Relaxed point defects in Hf3TaN2 (Cmcm)

Each is one defect in a periodic cell, named by the atoms that it adds and removes. Nearby atoms may have rearranged, and its site needn't be the most stable one. Unless it was free, the lattice is the bulk crystal's, which may come from another functional.

O in place of one N atom (Hf24N15OTa8), relaxed in r2SCAN:
48
Lattice="0 7.3469 -6.4182 0 7.3469 6.4182 7.5409 0 6.4182" pbc="T T T"
N 0.003 7.346 -6.415
Ta 0.145 5.861 -4.812
N 0.003 7.346 -3.209
Hf 2.217 7.512 -3.209
N 0.005 3.633 -1.602
Hf 0.2 5.832 -1.594
N 3.774 7.309 -1.605
N 0.005 10.98 -1.603
Hf 1.583 3.512 -0.012
N 3.776 3.676 0.004
Hf 5.329 7.183 0.002
N 0.007 7.351 0.008
Hf 2.221 7.521 0.003
Hf 1.564 10.864 -0.003
Ta 3.923 2.195 1.606
O 0 3.692 1.606
Hf 3.572 5.191 1.606
Ta 0.167 5.878 1.606
N 3.774 7.393 1.606
Hf 7.342 8.842 1.607
Ta 3.926 9.544 1.606
N 0.007 11.065 1.606
Hf 3.583 12.541 1.606
Hf 1.583 3.512 3.225
N 3.776 3.676 3.209
Hf 5.988 3.835 3.214
Hf 5.329 7.183 3.211
N 0.006 7.351 3.205
Hf 2.221 7.521 3.21
Hf 1.564 10.864 3.215
N 3.775 11.024 3.209
Hf 5.97 11.192 3.227
Hf 3.969 2.161 4.816
Ta 3.633 5.16 4.817
Hf 0.2 5.832 4.806
N 3.774 7.309 4.817
Ta 7.401 8.837 4.807
Hf 3.969 9.508 4.815
Ta 3.633 12.507 4.814
N 3.775 3.677 6.422
Hf 5.97 3.845 6.404
Hf 5.333 7.193 6.419
Hf 2.217 7.512 6.422
Hf 5.988 11.182 6.417
N 3.777 7.393 8.025
Hf 7.357 8.872 8.025
Hf 5.333 7.193 9.63
Ta 7.4 8.837 11.242

One interstitial He atom (HeHf24N16Ta8), relaxed in r2SCAN with the lattice free:
49
Lattice="-0.3629 -7.4545 -6.3112 -0.3629 -7.4545 6.3112 -7.5569 -0.3725 6.3112" pbc="T T T"
Hf -2.592 -7.873 -3.157
N -4.138 -7.687 -1.578
Ta -0.552 -5.952 -1.583
Hf -3.666 -5.448 -1.593
Hf -2.041 -10.984 -0.071
N -4.286 -11.354 0.033
N -7.908 -7.821 0.007
Hf -2.574 -7.817 -0.009
Hf -5.668 -7.402 -0.002
N -3.949 -3.916 -0.006
Hf -1.718 -3.506 0.001
Hf -1.016 -13.363 1.578
Ta -4.12 -12.907 1.578
N -0.544 -11.11 1.578
He -2.824 -10.1 1.578
Hf -4.774 -9.817 1.578
Ta -7.726 -9.336 1.578
N -4.101 -7.606 1.578
Hf -0.616 -5.924 1.578
Ta -3.741 -5.399 1.578
Hf -6.551 -11.796 3.15
N -4.286 -11.354 3.122
N -7.908 -7.821 3.149
Hf -2.041 -10.984 3.227
Hf -2.574 -7.817 3.165
Hf -5.668 -7.402 3.158
Hf -6.174 -4.314 3.155
N -3.949 -3.916 3.162
Hf -1.718 -3.506 3.155
N -8.078 -11.594 4.719
Ta -4.518 -9.868 4.726
Hf -7.611 -9.353 4.714
N -4.138 -7.687 4.733
Ta -0.552 -5.952 4.738
Hf -3.666 -5.448 4.749
N -7.715 -4.14 4.747
Ta -4.155 -2.414 4.741
Hf -7.248 -1.899 4.753
Hf -6.537 -11.769 6.311
Hf -2.592 -7.873 6.313
N -7.907 -7.831 6.305
Hf -5.673 -7.428 6.302
Hf -6.188 -4.341 6.317
Hf -4.581 -9.836 7.889
Ta -7.689 -9.307 7.889
N -4.133 -7.619 7.889
N -7.734 -4.067 7.889
N -7.907 -7.831 9.473
Hf -5.673 -7.428 9.476

One Ta vacancy (Hf24N16Ta7), relaxed in r2SCAN:
47
Lattice="0 7.3469 -6.4182 0 7.3469 6.4182 7.5409 0 6.4182" pbc="T T T"
N 0 7.354 -6.401
Ta 0 5.852 -4.814
Hf 0 8.852 -4.814
N 0 7.354 -3.226
Hf 2.226 7.375 -3.214
Ta 0 8.892 -1.654
N 0 11.054 -1.662
Hf 0 5.881 -1.648
N 3.77 7.305 -1.605
N 0 3.707 -1.547
N 0 7.341 -0.048
Hf 2.185 7.324 -0.006
Hf 5.315 7.375 0.004
Hf 1.545 10.991 -0.009
N 3.749 11.014 -0.005
Hf 1.562 3.686 0.055
Ta 3.802 2.176 1.605
N 0 3.737 1.605
Hf 3.853 5.169 1.605
N 3.748 7.364 1.605
Hf 0 8.793 1.605
Ta 3.739 9.523 1.605
N 0 11.047 1.605
Hf 3.688 12.515 1.605
Hf 5.996 3.644 3.218
Hf 1.562 3.686 3.154
N 3.791 3.667 3.214
Hf 2.185 7.324 3.215
Hf 5.315 7.375 3.205
Hf 1.545 10.991 3.218
N 3.749 11.014 3.214
Hf 5.979 11.033 3.154
N 0 7.341 3.258
Hf 3.77 2.153 4.814
Ta 3.77 5.161 4.814
N 3.77 7.305 4.814
Hf 3.77 9.499 4.814
Ta 3.77 12.508 4.814
Hf 0 5.881 4.857
Ta 0 8.892 4.863
Hf 5.356 7.324 6.412
Hf 2.226 7.375 6.423
N 3.791 11.014 6.413
Hf 5.996 10.991 6.409
Hf 5.979 3.686 6.473
N 3.793 7.364 8.023
Hf 5.356 7.324 9.633

One Hf vacancy (Hf23N16Ta8), relaxed in r2SCAN:
47
Lattice="0 7.3469 -6.4182 0 7.3469 6.4182 7.5409 0 6.4182" pbc="T T T"
Ta 0 5.935 -4.814
N 0 7.367 -3.176
Hf 2.163 7.409 -3.216
N 0 10.891 -1.661
Hf 0 5.774 -1.568
N 3.77 7.317 -1.605
Ta 0 8.767 -1.555
N 0 3.545 -1.548
N 3.786 3.697 -0.004
N 0 7.314 0.013
Hf 2.223 7.332 -0.001
Hf 5.378 7.409 0.006
Hf 1.548 11.035 -0.004
Hf 1.557 3.615 0.058
Ta 3.836 2.222 1.605
N 0 3.665 1.605
Hf 3.797 5.216 1.605
Ta 0 5.864 1.605
N 3.795 7.437 1.605
Hf 0 8.87 1.605
Ta 3.705 9.569 1.605
N 0 11.083 1.605
Hf 3.744 12.562 1.605
Hf 1.557 3.615 3.151
N 3.786 3.697 3.213
Hf 5.993 3.688 3.213
N 0 7.314 3.196
Hf 2.223 7.332 3.211
Hf 5.378 7.409 3.203
Hf 1.548 11.035 3.213
N 3.755 11.044 3.213
Hf 5.984 10.962 3.151
Hf 3.77 2.168 4.814
Ta 3.77 5.174 4.814
Hf 0 5.774 4.777
N 3.77 7.317 4.814
Ta 0 8.767 4.764
Hf 3.77 9.515 4.814
Ta 3.77 12.521 4.814
N 3.755 3.697 6.415
Hf 5.318 7.332 6.417
N 0 7.367 6.386
Hf 2.163 7.409 6.425
Hf 5.993 11.035 6.414
Hf 5.984 3.615 6.476
N 3.746 7.437 8.023
Hf 5.318 7.332 9.629
